Relaxed point defects in CaBaSiO4 (Pnma)

Each is one defect in a periodic cell, named by the atoms that it adds and removes. Nearby atoms may have rearranged, and its site needn't be the most stable one. Unless it was free, the lattice is the bulk crystal's, which may come from another functional.

Si in place of one O atom (Ba16Ca16O63Si17, charge +4), loosely relaxed in r2SCAN:
112
Lattice="0 -7.3443 -10.1318 0 7.3443 -10.1318 12.1732 -7.3443 0" pbc="T T T"
O 7.812 -4.205 -19.266
Ba 2.413 -2.113 -18.183
Ca 6.164 -3.813 -17.661
Ba 9.593 -5.531 -17.568
O 10.455 -7.805 -16.735
O 4.702 -0.25 -16.692
O 4.229 -2.944 -16.451
O 0.529 -1.807 -16.538
O 1.182 1.929 -16.509
O 6.983 -5.511 -16.369
O 6.666 -1.96 -16.396
Si 5.132 -1.734 -15.856
Ca 12.157 -10.978 -15.183
Ca 0.047 -0.003 -15.203
Ba 8.772 -9.138 -14.924
Si 7.048 -5.504 -14.744
Ba 8.88 -1.97 -14.704
O 5.077 -1.503 -14.266
O 7.788 -6.83 -14.129
O 7.832 -4.211 -14.099
O 5.535 -5.434 -14.05
O 11.66 -5.521 -13.926
O 11.416 -9.221 -13.826
O 1.746 0.499 -13.667
O 1.732 -4.231 -13.632
O 1.747 3.119 -13.586
Si 0.85 -5.539 -13.161
Si 0.92 1.796 -13.087
Ba 2.632 -1.811 -12.927
Ca 5.992 -7.339 -12.756
Ca 6.086 -3.647 -12.683
Ca 6.078 0.076 -12.73
Ba 9.56 -5.624 -12.441
Si 11.203 -1.926 -12.259
Si 11.231 -9.281 -12.209
O 10.401 -7.971 -11.653
O 10.36 -3.223 -11.703
O 10.374 -0.608 -11.712
O 10.445 -10.597 -11.609
O 0.662 -5.584 -11.537
O 0.695 1.735 -11.482
O 0.486 5.418 -11.476
O 4.099 -7.691 -11.417
O 0.517 -1.942 -11.415
O 6.635 -1.782 -11.435
O 6.851 1.83 -11.306
O 6.585 -5.65 -11.16
O 4.399 -3.086 -11.2
O 4.368 -0.465 -11.213
O 6.394 -8.978 -11.101
Ba 3.282 -5.303 -10.898
Si 4.853 -8.867 -10.585
Si 5.177 -1.757 -10.619
Ba 3.372 1.819 -10.426
Ca 12.094 -0.089 -10.28
Ca 12.112 -3.784 -10.212
Ca 12.127 -7.458 -10.13
Ca 0.034 -3.761 -10.076
Ba 8.76 -9.224 -9.912
Ba 8.711 -1.875 -9.863
Si 7.025 1.799 -9.694
Si 7.031 -5.664 -9.635
O 7.543 -4.268 -9.051
O 7.867 0.502 -9.134
O 4.75 -8.391 -8.973
O 5.345 -1.78 -9
O 7.809 -6.88 -8.949
O 11.57 -5.598 -8.852
O 5.564 1.803 -8.906
O 11.248 -9.329 -8.775
O 2.021 -4.182 -8.754
O 11.439 -1.834 -8.797
O 0.071 -5.874 -8.711
O 1.665 3.015 -8.709
O 1.681 0.433 -8.62
O 2.792 -6.638 -8.22
Si 4.478 -6.957 -8.141
Si 0.865 1.737 -8.078
Si 1.458 -5.483 -7.96
Ba 2.669 -1.803 -7.821
Ca 5.935 -3.579 -7.557
Ca 6.11 -0.016 -7.557
Ba 9.658 -5.354 -7.258
Si 11.092 -9.238 -7.157
Si 11.231 -1.779 -7.18
Ca 7.195 -7.228 -6.758
O 10.201 -7.937 -6.627
O 10.422 -3.078 -6.598
O 10.389 -10.575 -6.5
O 0.668 1.827 -6.467
O 0.412 -1.807 -6.448
O 6.95 -5.075 -6.155
O 6.556 -1.849 -6.221
O 4.241 -3.099 -6.002
O 4.338 -0.473 -5.974
Si 5.105 -1.821 -5.423
Ba 3.331 1.858 -5.377
Ca 12.082 -7.358 -5.113
Ba 3.495 -5.441 -5.095
Ca 0.083 -3.683 -5.096
Si 7.089 -5.253 -4.541
O 7.789 -6.752 -4.36
O 11.574 -5.495 -3.811
O 5.648 -5.325 -3.753
O 7.929 -4.078 -3.798
O 5.289 -1.883 -3.805
O 11.424 -9.24 -3.737
O 1.657 0.506 -3.622
Ba 2.583 -1.828 -2.935
Ca 6.086 -3.575 -2.302
Ba 9.503 -5.53 -2.225
O 4.134 -2.955 -0.686

Si in place of one O atom (Ba16Ca16O63Si17, charge +6), relaxed in r2SCAN:
112
Lattice="0 -7.3443 -10.1318 0 7.3443 -10.1318 12.1732 -7.3443 0" pbc="T T T"
O 7.842 -4.09 -19.252
Ba 2.815 -2.129 -18.526
Ca 6.099 -3.591 -17.726
Ba 9.459 -5.486 -17.528
Si 11.498 -8.942 -17.21
O 1.656 0.736 -17.06
O 10.692 -7.701 -16.572
O 4.111 -3.203 -16.454
O 7.074 -5.345 -16.395
O 0.857 -1.666 -16.328
O 6.089 -1.531 -16.323
O 3.368 -0.789 -15.879
Si 1.773 -0.42 -15.861
Si 4.699 -1.951 -15.605
Ba 3.446 -5.52 -15.397
Ba 8.656 -1.826 -15.1
Ca 12.007 -3.458 -14.921
Si 7.261 -5.47 -14.779
O 1.355 0.287 -14.484
Ca 10.652 -7.285 -14.327
O 8.225 -6.76 -14.31
O 5.769 -5.595 -14.078
O 7.944 -4.138 -14.09
O 4.906 -2.027 -14.023
O 1.84 2.895 -13.969
O 11.161 -9.485 -13.883
O 11.607 -5.403 -13.744
O 1.828 -4.194 -13.61
Si 0.998 1.623 -13.404
Si 1.009 -5.503 -13.05
Ca 6.229 -7.386 -12.751
Ca 6.056 -3.659 -12.748
Ba 2.602 -1.758 -12.728
Ca 6.106 0.03 -12.665
Si 11.093 -9.361 -12.263
Si 11.13 -1.795 -12.172
Ba 9.344 -5.322 -12.018
O 10.402 -7.889 -11.936
O 1.302 1.056 -11.949
O 10.302 -10.575 -11.512
O 10.38 -3.082 -11.493
O 0.388 -1.995 -11.524
O 10.394 -0.474 -11.526
O 0.489 5.497 -11.515
O 6.664 -9.188 -11.381
O 0.882 -5.489 -11.404
O 6.622 -1.83 -11.424
O 6.747 -5.476 -11.337
O 6.863 1.888 -11.329
O 4.394 -7.836 -11.225
O 4.384 -0.471 -11.18
O 4.342 -3.089 -11.126
Ba 3.615 -5.443 -10.711
Si 5.208 -9.135 -10.626
Si 5.18 -1.781 -10.601
Ba 3.443 1.819 -10.447
Ca 0.048 -0.084 -10.278
Ca 12.125 -11.043 -10.16
Ba 8.781 -9.146 -9.851
Ca 12.021 -3.449 -9.899
Ba 8.615 -1.723 -9.843
Si 6.995 -5.45 -9.728
Si 7.034 1.947 -9.712
O 7.851 -6.752 -9.192
O 7.845 -4.149 -9.198
O 7.837 0.629 -9.135
O 5.369 -9.082 -8.997
O 11.609 -5.542 -9.007
O 5.384 -1.732 -8.994
O 5.535 -5.458 -8.944
O 5.573 1.968 -8.927
O 11.58 -9.286 -8.776
O 1.703 0.491 -8.718
O 1.654 3.106 -8.696
O 11.924 -12.981 -8.645
O 11.988 -1.476 -8.617
O 2.159 -4.429 -8.392
Si 0.87 1.765 -8.137
Si 1.127 -5.492 -7.936
Ba 2.704 -1.722 -7.895
Ca 6.172 -7.273 -7.731
Ca 6.079 -3.563 -7.721
Ca 6.083 0.138 -7.633
Ba 9.564 -5.526 -7.385
Si 11.325 -9.241 -7.169
O 10.757 -3.002 -6.762
O 10.434 -7.944 -6.687
O 10.562 -10.593 -6.595
O 0.65 1.786 -6.523
O 6.623 -1.731 -6.381
O 6.789 -5.489 -6.29
O 0.574 -1.867 -6.301
O 4.368 -3.005 -6.193
O 4.358 -0.419 -6.121
Si 5.177 -1.722 -5.573
Ba 3.741 -5.217 -5.478
Ca 12.141 -7.312 -5.056
Ca 0.088 3.598 -5.053
Ba 8.672 -2.113 -5.048
Si 7.039 -5.554 -4.681
O 7.825 -6.875 -4.13
O 7.849 -4.252 -4.108
O 5.375 -1.82 -3.962
O 5.585 -5.531 -3.875
O 11.152 -9.084 -3.66
O 11.711 -5.489 -3.667
O 1.775 0.499 -3.476
Ba 2.744 -1.848 -2.863
Ca 6.132 -3.676 -2.535
Ba 9.449 -5.53 -2.316
O 4.32 -3.092 -0.969
Ca 12.162 -7.297 -0.198

Si in place of one O atom (Ba16Ca16O63Si17, charge -2), relaxed in r2SCAN:
112
Lattice="0 -7.3443 -10.1318 0 7.3443 -10.1318 12.1732 -7.3443 0" pbc="T T T"
Ca 0.085 -0.032 -20.146
O 7.889 -4.195 -19.222
Ca 6.198 -3.661 -17.687
Ba 2.785 -2.344 -17.641
Ba 9.599 -5.476 -17.407
O 10.451 -7.911 -16.799
O 0.321 2.205 -16.588
O 0.467 -2.025 -16.528
O 6.682 -1.753 -16.478
O 6.907 -5.54 -16.363
O 4.621 -3.272 -15.95
O 4.382 -0.638 -15.844
Si 5.359 -1.872 -15.494
Ca 0.175 0.09 -15.512
Ba 3.465 -5.549 -15.392
Ca 12.059 -3.573 -15.102
Ba 8.791 -9.164 -14.931
Ba 8.738 -1.791 -14.882
Si 7.082 -5.523 -14.746
O 7.891 -6.838 -14.181
O 7.907 -4.214 -14.2
O 11.361 -9.134 -13.915
O 11.64 -5.556 -13.923
O 5.633 -5.53 -13.941
O 5.734 -1.887 -13.917
O 1.733 -4.181 -13.697
O 1.76 0.525 -13.72
O 1.69 3.172 -13.652
Si 0.953 -5.51 -13.109
Si 0.917 1.809 -13.143
Ba 2.733 -1.803 -13.031
Ca 6.181 -7.381 -12.637
Ca 6.214 -3.695 -12.583
Ca 6.186 0.012 -12.634
Ba 9.556 -5.511 -12.406
Si 11.206 -9.139 -12.302
Si 11.181 -1.773 -12.198
O 10.387 -10.458 -11.749
O 10.398 -7.855 -11.667
O 10.377 -3.115 -11.688
O 0.515 -1.808 -11.556
O 10.397 -0.484 -11.558
O 0.787 -5.505 -11.503
O 0.735 1.788 -11.521
O 0.489 5.511 -11.482
O 6.634 -9.241 -11.3
O 7.024 -5.546 -11.323
O 6.928 1.853 -11.288
O 4.431 -7.876 -11.204
O 4.366 -3.1 -11.203
O 6.655 -1.811 -11.244
O 4.373 -0.485 -11.203
Si 5.137 -9.214 -10.568
Ba 3.45 -5.507 -10.569
Si 5.144 -1.801 -10.578
Ba 3.403 1.827 -10.469
Ca 12.115 -10.997 -10.229
Ca 12.145 -7.372 -10.154
Ca 12.148 -3.694 -10.172
Ba 8.75 -9.156 -9.795
Ba 8.794 -1.821 -9.757
Si 7.085 -5.515 -9.695
Si 7.065 1.85 -9.665
O 7.774 -6.855 -9.055
O 5.587 -5.415 -9.051
O 7.893 -4.205 -9.11
O 7.834 0.524 -9.082
O 5.277 -9.279 -8.951
O 5.233 -1.793 -8.952
O 11.599 -12.806 -8.918
O 5.578 1.875 -8.927
O 11.298 -9.118 -8.78
O 11.598 -5.55 -8.792
O 11.333 -1.978 -8.796
O 1.709 3.053 -8.755
O 1.497 -3.883 -8.664
O 1.71 0.465 -8.644
Si 2.35 -6.912 -8.11
Si 0.916 1.787 -8.078
Si 0.861 -5.269 -8.008
Ba 2.659 -1.826 -7.833
Ca 5.703 -7.298 -7.663
Ca 6.029 -3.675 -7.632
Ca 6.089 0.016 -7.594
Ba 9.392 -5.544 -7.277
Si 11.171 -9.129 -7.157
Si 11.197 -1.939 -7.179
O 10.296 -10.386 -6.573
O 10.426 -7.789 -6.558
O 10.328 -3.2 -6.57
O 0.846 1.859 -6.45
O 0.466 -1.808 -6.387
O 6.62 -1.836 -6.297
O 6.751 -5.493 -6.248
O 4.34 -3.128 -6.051
O 4.372 -0.498 -6.04
Si 5.169 -1.83 -5.494
Ba 3.403 -5.525 -5.339
Ca 0.002 0.026 -5.087
Ca 12.083 -3.692 -5.022
Si 7.009 -5.484 -4.641
O 7.881 -6.761 -4.079
O 7.822 -4.161 -4.095
O 5.36 -1.828 -3.879
O 5.578 -5.515 -3.812
O 11.315 -9.051 -3.687
O 11.649 -5.536 -3.731
O 1.773 0.527 -3.551
Ba 2.686 -1.841 -2.767
Ca 6.11 -3.672 -2.536
Ba 9.509 -5.5 -2.219
O 4.334 -3.171 -1.055

Si in place of one O atom (Ba16Ca16O63Si17, charge +3, atomic moments summing to 0.5 μB), loosely relaxed in r2SCAN:
112
Lattice="0 -7.3443 -10.1318 0 7.3443 -10.1318 12.1732 -7.3443 0" pbc="T T T"
O 7.804 -4.149 -19.218
Ba 2.465 -2.286 -18.101
Ca 6.178 -3.815 -17.588
Ba 9.571 -5.546 -17.525
O 10.492 -7.856 -16.748
O 4.229 -0.426 -16.588
O 0.559 -1.865 -16.497
O 6.534 -1.777 -16.521
O 1.033 1.862 -16.499
O 6.962 -5.572 -16.389
O 4.274 -3.092 -16.338
Si 5.039 -1.748 -15.824
Ca 0.069 -0.028 -15.199
Ca 0.009 3.655 -15.181
Ba 8.802 -9.148 -14.947
Ba 8.804 -1.828 -14.882
Si 7.083 -5.507 -14.767
O 7.868 -4.161 -14.252
O 7.859 -6.812 -14.152
O 5.126 -1.561 -14.227
O 5.595 -5.445 -14.033
O 11.669 -5.552 -13.915
O 11.423 -9.247 -13.842
O 1.761 -4.256 -13.618
O 1.77 0.499 -13.649
O 1.731 3.128 -13.586
Si 0.897 -5.568 -13.125
Si 0.926 1.788 -13.082
Ba 2.647 -1.828 -12.931
Ca 6.097 -7.289 -12.693
Ca 6.17 -3.584 -12.75
Ca 6.08 0.094 -12.688
Ba 9.556 -5.569 -12.433
Si 11.236 -9.285 -12.227
Si 11.211 -1.896 -12.242
O 10.422 -7.965 -11.68
O 10.371 -3.187 -11.673
O 10.428 -10.587 -11.625
O 10.461 -0.562 -11.631
O 0.754 -5.604 -11.497
O 0.709 1.735 -11.478
O 0.516 5.395 -11.498
O 4.152 -7.603 -11.447
O 6.955 -5.421 -11.37
O 0.523 -1.963 -11.439
O 6.66 -1.751 -11.411
O 4.433 -3.085 -11.254
O 6.816 1.922 -11.281
O 4.365 -0.472 -11.173
O 6.353 -8.956 -10.978
Ba 3.343 -5.278 -10.789
Si 5.196 -1.771 -10.622
Si 4.802 -8.762 -10.508
Ba 3.381 1.839 -10.431
Ca 12.101 -3.799 -10.188
Ca 0.064 7.222 -10.209
Ca 12.167 -11.124 -10.095
Ca 12.156 -7.47 -10.147
Ba 8.802 -9.191 -9.896
Si 7.173 -5.445 -9.77
Ba 8.778 -1.804 -9.849
Si 7.01 1.872 -9.67
O 7.966 -6.747 -9.165
O 7.811 -4.127 -9.062
O 7.841 0.557 -9.146
O 5.334 -1.839 -9.001
O 4.631 -8.185 -8.914
O 5.545 1.857 -8.885
O 11.331 -9.323 -8.785
O 11.586 -5.654 -8.83
O 11.52 -1.884 -8.773
O 11.975 -13.121 -8.728
O 1.914 -4.271 -8.711
O 1.677 2.93 -8.745
O 1.699 0.359 -8.617
O 2.3 -6.879 -8.33
Si 0.884 1.668 -8.076
Si 3.981 -6.895 -7.969
Si 1.218 -5.536 -7.962
Ba 2.699 -1.874 -7.819
Ca 6.009 -3.638 -7.586
Ca 6.095 -0.03 -7.606
Ca 6.646 -7.144 -7.372
Si 11.179 -9.253 -7.166
Ba 9.61 -5.442 -7.248
Si 11.275 -1.842 -7.162
O 10.345 -7.93 -6.635
O 10.457 -3.138 -6.588
O 10.407 -10.567 -6.546
O 0.742 1.791 -6.459
O 0.482 -1.87 -6.415
O 6.614 -1.855 -6.259
O 6.943 -5.276 -6.159
O 4.324 -3.112 -5.992
O 4.378 -0.499 -6.007
Si 5.174 -1.82 -5.439
Ba 3.386 1.787 -5.326
Ca 12.123 -7.377 -5.103
Ba 3.472 -5.392 -5.101
Ca 12.167 -3.693 -5.036
Si 7.089 -5.325 -4.527
O 7.834 -6.732 -4.106
O 7.893 -4.067 -3.867
O 11.61 -5.529 -3.756
O 5.627 -5.33 -3.756
O 5.367 -1.831 -3.815
O 11.355 -9.207 -3.73
O 1.69 0.477 -3.604
Ba 2.627 -1.819 -2.897
Ca 6.128 -3.522 -2.333
Ba 9.49 -5.557 -2.209
O 4.03 -2.83 -0.564

Si in place of one O atom (Ba16Ca16O63Si17, charge +1, atomic moments summing to 0.4 μB), relaxed in r2SCAN:
112
Lattice="0 -7.3443 -10.1318 0 7.3443 -10.1318 12.1732 -7.3443 0" pbc="T T T"
O 7.767 -4.178 -19.2
Ba 2.656 -1.792 -17.97
Ca 5.937 -3.651 -17.775
Si 11.45 -9.03 -17.29
Ba 9.2 -5.356 -17.307
O 10.932 -7.465 -16.91
Si 0.037 1.305 -16.938
O 6.566 -1.825 -16.488
O 6.708 -5.49 -16.36
O 0.581 -1.872 -16.306
O 4.3 -3.127 -16.162
O 4.32 -0.497 -16.183
Si 5.139 -1.812 -15.642
Ba 3.391 -5.493 -15.463
Ca 11.93 -3.665 -15.048
Ba 8.679 -1.766 -14.981
Ca 12.11 -7.616 -14.67
Si 6.973 -5.492 -14.75
O 7.83 -6.809 -14.257
O 7.854 -4.194 -14.254
O 5.39 -1.808 -14.033
O 5.549 -5.484 -13.91
O 11.118 -9.431 -13.748
O 11.611 -5.58 -13.698
O 1.688 -4.193 -13.684
O 1.652 3.157 -13.697
O 1.751 0.516 -13.516
Si 0.883 -5.506 -13.107
Si 0.933 1.856 -13.01
Ba 2.743 -1.891 -12.918
Ca 6.177 -7.4 -12.674
Ca 6.216 -3.592 -12.664
Ca 6.123 0.029 -12.671
Ba 9.444 -5.505 -12.286
Si 11.173 -1.833 -12.181
Si 11.095 -9.304 -12.117
O 10.355 -7.922 -11.62
O 10.408 -3.15 -11.556
O 0.53 5.481 -11.551
O 0.67 -5.472 -11.5
O 0.455 -1.89 -11.503
O 10.444 -0.512 -11.53
O 10.347 -10.576 -11.414
O 0.824 1.885 -11.394
O 6.649 -9.229 -11.298
O 4.391 -7.924 -11.297
O 6.891 -5.505 -11.341
O 4.444 -3.094 -11.254
O 6.686 -1.757 -11.279
O 6.91 1.823 -11.292
O 4.367 -0.485 -11.19
Ba 3.602 -5.502 -10.951
Si 5.134 -9.214 -10.616
Si 5.174 -1.786 -10.59
Ba 3.395 1.821 -10.411
Ca 0.195 -7.352 -10.223
Ca 12.171 -7.361 -10.128
Ca 0.047 -3.704 -10.077
Ca 0.077 3.702 -10.11
Ba 8.735 -9.17 -9.708
Si 7.017 -5.486 -9.717
Ba 8.808 -1.807 -9.743
Si 7.013 1.832 -9.672
O 2.216 -6.842 -9.152
O 7.828 -6.782 -9.107
O 7.802 -4.16 -9.138
O 2.093 -4.148 -9.118
O 5.212 -9.174 -8.991
O 5.518 -5.498 -9.03
O 5.227 -1.813 -8.966
O 7.819 0.541 -9.04
O 5.526 1.823 -8.947
O 11.475 -9.201 -8.756
O 11.649 -5.481 -8.797
O 11.788 -1.746 -8.734
O 1.724 0.489 -8.578
O 12.082 -13 -8.518
O 1.787 3.129 -8.549
Si 1.751 -5.523 -8.303
Si 0.942 1.823 -8.018
Ba 2.627 -1.875 -7.822
Ca 5.985 -7.304 -7.657
Ca 5.968 -3.691 -7.661
Ca 5.978 -0.006 -7.617
Ba 9.465 -5.435 -7.339
Si 11.207 -9.166 -7.152
O 10.341 -2.788 -6.693
O 10.281 -10.419 -6.635
O 10.443 -7.804 -6.637
O 0.74 1.821 -6.399
O 6.858 -5.491 -6.284
O 0.458 -1.922 -6.308
O 6.569 -1.851 -6.35
O 4.304 -3.169 -6.038
O 4.302 -0.539 -6.021
Si 5.138 -1.86 -5.507
Ba 3.371 -5.532 -5.245
Ca 12.145 -7.37 -5.05
Ca 12.081 -3.738 -5.069
Ba 8.635 -1.86 -4.814
Si 7.036 -5.491 -4.667
O 7.846 -6.794 -4.083
O 7.86 -4.185 -4.094
O 5.583 -5.489 -3.874
O 5.412 -1.865 -3.904
O 11.599 -5.545 -3.759
O 11.203 -9.157 -3.679
O 1.725 0.525 -3.495
Ba 2.722 -1.853 -2.887
Ca 6.137 -3.696 -2.517
Ba 9.489 -5.538 -2.235
O 4.35 -3.196 -1.063

Si in place of one O atom (Ba16Ca16O63Si17, charge +5, atomic moments summing to 0.5 μB), relaxed in r2SCAN:
112
Lattice="0 -7.3443 -10.1318 0 7.3443 -10.1318 12.1732 -7.3443 0" pbc="T T T"
O 7.832 -4.096 -19.273
Ba 2.812 -2.096 -18.538
Ca 6.111 -3.601 -17.723
Ba 9.489 -5.469 -17.543
O 1.752 0.618 -17.256
Si 11.449 -8.97 -17.19
O 10.635 -7.731 -16.554
O 4.125 -3.223 -16.47
O 7.083 -5.364 -16.394
O 0.824 -1.671 -16.339
O 6.09 -1.535 -16.317
Si 1.772 -0.401 -15.961
O 3.361 -0.83 -15.868
Si 4.693 -1.966 -15.612
Ba 3.44 -5.53 -15.401
Ca 12.056 -3.503 -15.056
Ba 8.677 -1.822 -15.056
Si 7.269 -5.477 -14.778
O 1.35 0.333 -14.582
Ca 10.728 -7.301 -14.326
O 8.237 -6.754 -14.287
O 5.772 -5.606 -14.088
O 7.935 -4.136 -14.087
O 4.907 -2.056 -14.029
O 11.205 -9.498 -13.852
O 1.877 2.914 -13.95
O 11.625 -5.383 -13.755
O 1.824 -4.199 -13.618
Si 1.02 1.632 -13.443
Si 1.001 -5.508 -13.056
Ba 2.585 -1.752 -12.768
Ca 6.201 -7.365 -12.727
Ca 6.026 -3.69 -12.74
Ca 6.081 0.012 -12.68
Si 11.128 -9.384 -12.23
Si 11.203 -1.785 -12.174
Ba 9.374 -5.312 -12.046
O 1.32 1.013 -12.005
O 10.432 -7.904 -11.927
O 10.446 -0.464 -11.552
O 10.325 -10.59 -11.487
O 10.424 -3.072 -11.514
O 0.419 -2.014 -11.484
O 0.538 5.518 -11.462
O 6.65 -9.184 -11.387
O 0.86 -5.5 -11.421
O 6.612 -1.847 -11.432
O 6.785 -5.479 -11.337
O 6.84 1.875 -11.337
O 4.384 -7.819 -11.195
O 4.372 -0.495 -11.187
O 4.328 -3.113 -11.124
Si 5.201 -9.125 -10.618
Ba 3.526 -5.428 -10.555
Si 5.17 -1.804 -10.606
Ba 3.445 1.81 -10.467
Ca 0.052 -0.087 -10.282
Ca -0.001 -7.263 -10.23
Ca 0.004 -3.73 -10.079
Ba 8.787 -9.153 -9.855
Ca 12.04 -3.456 -9.914
Ba 8.647 -1.716 -9.878
Si 7.021 -5.447 -9.729
Si 7.028 1.936 -9.72
O 7.873 -6.749 -9.186
O 7.869 -4.14 -9.206
O 7.841 0.622 -9.151
O 5.377 -9.081 -8.991
O 11.63 -5.539 -9.007
O 5.385 -1.75 -8.999
O 5.569 -5.453 -8.932
O 5.57 1.954 -8.929
O 11.487 -9.227 -8.795
O 1.719 0.487 -8.733
O 1.679 3.106 -8.716
O 11.893 -12.977 -8.625
O 11.866 -1.542 -8.616
O 2.036 -4.395 -8.437
Si 0.896 1.767 -8.148
Ba 2.691 -1.765 -7.898
Ca 6.197 -7.276 -7.722
Si 0.971 -5.317 -7.665
Ca 6.111 -3.56 -7.711
Ca 6.095 0.126 -7.636
Ba 9.574 -5.489 -7.381
Si 11.26 -9.177 -7.184
O 10.408 -7.867 -6.664
O 10.722 -3.025 -6.688
O 10.453 -10.498 -6.603
O 0.69 1.795 -6.533
O 0.529 -1.821 -6.356
O 6.636 -1.733 -6.368
O 6.805 -5.488 -6.282
O 4.387 -3.014 -6.187
O 4.364 -0.425 -6.128
Si 5.183 -1.722 -5.57
Ba 3.704 -5.234 -5.53
Ca 12.154 -7.309 -5.062
Ca 0.101 3.597 -5.054
Ba 8.663 -2.084 -4.979
Si 7.025 -5.551 -4.668
O 7.81 -6.869 -4.108
O 7.824 -4.248 -4.084
O 5.375 -1.809 -3.957
O 5.555 -5.536 -3.89
O 11.267 -9.12 -3.665
O 11.705 -5.49 -3.686
O 1.768 0.499 -3.497
Ba 2.722 -1.841 -2.853
Ca 6.097 -3.681 -2.535
Ba 9.467 -5.526 -2.3
O 4.31 -3.082 -0.96

Si in place of one O atom (Ba16Ca16O63Si17, charge -1, atomic moments summing to 0.4 μB), loosely relaxed in r2SCAN:
112
Lattice="0 -7.3443 -10.1318 0 7.3443 -10.1318 12.1732 -7.3443 0" pbc="T T T"
O 7.887 -4.197 -19.228
Ca 6.203 -3.668 -17.69
Ba 2.797 -2.323 -17.684
Ba 9.557 -5.488 -17.411
O 10.419 -7.895 -16.761
O 0.506 -1.887 -16.523
O 6.653 -1.75 -16.472
O 0.379 2.069 -16.532
O 6.898 -5.546 -16.359
O 4.585 -3.279 -15.991
O 4.325 -0.652 -15.889
Si 5.314 -1.877 -15.513
Ba 3.468 -5.57 -15.391
Ca 0.006 0.056 -15.288
Ca 12.068 -3.587 -15.117
Ba 8.739 -1.796 -14.913
Si 7.081 -5.531 -14.742
O 7.899 -6.841 -14.181
O 7.902 -4.214 -14.204
O 11.358 -9.129 -13.898
O 5.63 -5.537 -13.936
O 11.621 -5.512 -13.856
O 5.656 -1.882 -13.93
O 1.759 -4.172 -13.69
O 1.727 0.536 -13.7
O 1.701 3.178 -13.661
Si 0.953 -5.489 -13.11
Si 0.919 1.841 -13.11
Ba 2.743 -1.794 -13.018
Ca 6.195 -7.397 -12.643
Ca 6.222 -3.681 -12.607
Ca 6.186 0.009 -12.637
Ba 9.521 -5.501 -12.364
Si 11.209 -9.146 -12.279
Si 11.178 -1.788 -12.211
O 10.396 -10.464 -11.725
O 10.407 -7.851 -11.66
O 10.378 -3.117 -11.664
O 10.401 -0.482 -11.589
O 0.79 -5.485 -11.5
O 0.521 -1.815 -11.542
O 0.771 1.821 -11.488
O 0.489 5.508 -11.498
O 6.634 -9.249 -11.294
O 6.975 -5.539 -11.32
O 6.662 -1.811 -11.258
O 6.92 1.85 -11.292
O 4.436 -7.874 -11.212
O 4.379 -3.102 -11.216
O 4.376 -0.489 -11.2
Ba 3.503 -5.479 -10.708
Si 5.135 -9.215 -10.571
Si 5.155 -1.802 -10.582
Ba 3.408 1.824 -10.452
Ca 12.128 -10.996 -10.199
Ca 12.157 -7.363 -10.152
Ca 12.159 -3.672 -10.154
Ca 0.06 -7.355 -10.097
Ba 8.759 -9.156 -9.799
Ba 8.799 -1.82 -9.769
Si 7.058 -5.514 -9.693
Si 7.062 1.847 -9.67
O 7.759 -6.852 -9.06
O 7.874 -4.206 -9.113
O 7.835 0.522 -9.087
O 5.557 -5.423 -9.043
O 5.24 -1.804 -8.958
O 11.602 -12.832 -8.884
O 5.257 -9.273 -8.949
O 5.579 1.872 -8.923
O 11.334 -9.131 -8.783
O 11.607 -5.54 -8.789
O 11.374 -1.896 -8.788
O 1.723 3.058 -8.73
O 1.534 -3.962 -8.614
O 1.714 0.464 -8.63
Si 2.423 -6.89 -8.272
Si 0.922 1.787 -8.068
Si 0.838 -5.315 -7.974
Ba 2.667 -1.833 -7.835
Ca 5.732 -7.3 -7.659
Ca 6.025 -3.68 -7.634
Ca 6.087 0.009 -7.598
Ba 9.405 -5.53 -7.286
Si 11.191 -9.134 -7.161
Si 11.221 -1.878 -7.172
O 10.334 -10.41 -6.588
O 10.43 -7.798 -6.572
O 10.405 -3.182 -6.583
O 0.481 -1.812 -6.38
O 0.851 1.866 -6.441
O 6.752 -5.505 -6.257
O 6.616 -1.847 -6.302
O 4.338 -3.147 -6.046
O 4.364 -0.518 -6.047
Si 5.167 -1.844 -5.496
Ba 3.394 -5.523 -5.322
Ca -0.001 0.027 -5.076
Ca 12.135 -3.668 -5.049
Ba 8.772 -1.842 -4.807
Si 6.999 -5.497 -4.649
O 7.866 -6.777 -4.088
O 7.812 -4.174 -4.102
O 5.363 -1.837 -3.882
O 5.565 -5.522 -3.822
O 11.307 -9.082 -3.701
O 11.657 -5.5 -3.742
O 1.768 0.539 -3.537
Ba 2.688 -1.832 -2.772
Ca 6.105 -3.679 -2.534
Ba 9.5 -5.494 -2.248
O 4.326 -3.169 -1.055
